Relaxed crystal structures

YCo2P2 (I4/mmm), relaxed in r2SCAN:
{"group": "I4/mmm", "cell": {"a": 3.837, "c": 9.343}, "sites": [["Y", "2a", 0, 0, 0], ["Co", "4d", 0, 0.5, 0.25], ["P", "4e", 0, 0, 0.3705]]}

LuCo2P2 (I4/mmm), relaxed in r2SCAN:
{"group": "I4/mmm", "cell": {"a": 3.798, "c": 9.184}, "sites": [["Lu", "2a", 0, 0, 0], ["Co", "4d", 0, 0.5, 0.25], ["P", "4e", 0, 0, 0.3737]]}
